Relaxed structures: P63/mmc Co(10-10) on P4/nmm PrOI(001)

5 cells of Co(10-10) on 3 of PrOI(001), with [0001] along [100]; the film is strained by +2.5% and −0.1% in the plane and −1.3% along its normal. The learned potential PET-MAD placed the film on the substrate, for up to three pairs of terminations. DFT then relaxed up to 6 Å on each side of the interface, with the rest of the substrate held and the rest of the film rigid, and the same atoms of each slab alone.

The interface (Co60I12O12Pr12), relaxed in r2SCAN+rVV10:
96
Lattice="4.1046 0 0 0 12.3139 0 0 0 43.2" pbc="T T F"
I 2.054 4.103 6.993
I 2.054 8.208 6.993
I 2.054 12.312 6.993
Pr 0.004 2.047 8.93
Pr 0.004 6.152 8.93
Pr 0.004 10.256 8.93
O 2.055 2.049 10.137
O 0.004 4.103 10.138
O 2.055 6.154 10.137
O 0.004 8.208 10.138
O 2.055 10.258 10.137
O 0.004 12.313 10.138
Pr 2.052 0 11.355
Pr 2.052 4.105 11.355
Pr 2.052 8.209 11.355
I 0 2.052 13.234
I 0 6.157 13.234
I 0 10.262 13.234
I 2.052 0 16.355
I 2.052 4.105 16.355
I 2.052 8.209 16.355
Pr 0 2.052 18.234
Pr 0 6.157 18.234
Pr 0 10.262 18.234
O 2.05 2.051 19.409
O 4.101 4.106 19.41
O 2.05 6.16 19.411
O 4.1 8.212 19.416
O 2.049 10.261 19.416
O 4.101 12.311 19.414
Pr 2.05 4.105 20.583
Pr 2.048 8.211 20.59
Pr 2.048 12.313 20.588
I 4.094 2.051 22.389
I 4.09 6.157 22.404
I 4.077 10.265 22.457
Co 3.887 1.742 25.047
Co 3.888 6.669 25.047
Co 3.884 4.207 25.102
Co 3.892 9.134 25.056
Co 3.891 11.589 25.066
Co 1.843 0.508 25.672
Co 1.841 2.979 25.678
Co 1.841 5.433 25.683
Co 1.844 7.901 25.672
Co 1.843 10.363 25.695
Co 3.887 0.509 27.091
Co 3.886 2.968 27.095
Co 3.886 5.445 27.096
Co 3.888 7.903 27.092
Co 3.888 10.361 27.091
Co 1.836 1.74 27.776
Co 1.834 4.205 27.781
Co 1.835 6.671 27.777
Co 1.835 9.129 27.782
Co 1.835 11.596 27.783
Co 3.885 1.742 29.218
Co 3.884 4.206 29.217
Co 3.885 6.669 29.218
Co 3.885 9.132 29.216
Co 3.885 11.593 29.216
Co 1.833 0.512 29.91
Co 1.832 2.974 29.91
Co 1.832 5.437 29.911
Co 1.833 7.899 29.91
Co 1.833 10.363 29.913
Co 3.885 0.511 31.326
Co 3.885 2.974 31.326
Co 3.885 5.437 31.326
Co 3.885 7.9 31.326
Co 3.885 10.362 31.326
Co 1.832 1.743 32.028
Co 1.832 4.205 32.028
Co 1.832 6.668 32.028
Co 1.832 9.131 32.028
Co 1.832 11.594 32.028
Co 3.885 1.743 33.434
Co 3.885 4.205 33.434
Co 3.885 6.668 33.434
Co 3.885 9.131 33.434
Co 3.885 11.594 33.434
Co 1.832 0.511 34.136
Co 1.832 2.974 34.136
Co 1.832 5.437 34.136
Co 1.832 7.9 34.136
Co 1.832 10.362 34.136
Co 3.885 0.511 35.541
Co 3.885 2.974 35.541
Co 3.885 5.437 35.541
Co 3.885 7.9 35.541
Co 3.885 10.362 35.541
Co 1.832 1.743 36.244
Co 1.832 4.205 36.244
Co 1.832 6.668 36.244
Co 1.832 9.131 36.244
Co 1.832 11.594 36.244

The strained slab of P63/mmc Co(10-10) alone (Co60), relaxed in r2SCAN+rVV10:
60
Lattice="4.1046 0 0 0 12.3139 0 0 0 25.6" pbc="T T F"
Co 3.883 1.743 7.247
Co 3.883 4.206 7.247
Co 3.883 6.669 7.247
Co 3.883 9.131 7.247
Co 3.883 11.594 7.247
Co 1.831 0.511 7.838
Co 1.831 2.974 7.838
Co 1.831 5.437 7.838
Co 1.831 7.9 7.838
Co 1.831 10.363 7.838
Co 3.883 0.511 9.269
Co 3.883 2.974 9.269
Co 3.883 5.437 9.269
Co 3.883 7.9 9.269
Co 3.883 10.363 9.269
Co 1.831 1.743 9.964
Co 1.831 4.206 9.964
Co 1.831 6.668 9.964
Co 1.831 9.131 9.964
Co 1.831 11.594 9.964
Co 3.883 1.743 11.395
Co 3.883 4.206 11.395
Co 3.883 6.668 11.395
Co 3.883 9.131 11.395
Co 3.883 11.594 11.395
Co 1.831 0.511 12.091
Co 1.831 2.974 12.091
Co 1.831 5.437 12.091
Co 1.831 7.9 12.091
Co 1.831 10.363 12.091
Co 3.883 0.511 13.503
Co 3.883 2.974 13.503
Co 3.883 5.437 13.503
Co 3.883 7.9 13.503
Co 3.883 10.363 13.503
Co 1.831 1.743 14.205
Co 1.831 4.206 14.205
Co 1.831 6.668 14.205
Co 1.831 9.131 14.205
Co 1.831 11.594 14.205
Co 3.883 1.743 15.61
Co 3.883 4.206 15.61
Co 3.883 6.668 15.61
Co 3.883 9.131 15.61
Co 3.883 11.594 15.61
Co 1.831 0.511 16.313
Co 1.831 2.974 16.313
Co 1.831 5.437 16.313
Co 1.831 7.9 16.313
Co 1.831 10.363 16.313
Co 3.883 0.511 17.718
Co 3.883 2.974 17.718
Co 3.883 5.437 17.718
Co 3.883 7.9 17.718
Co 3.883 10.363 17.718
Co 1.831 1.743 18.42
Co 1.831 4.206 18.42
Co 1.831 6.668 18.42
Co 1.831 9.131 18.42
Co 1.831 11.594 18.42
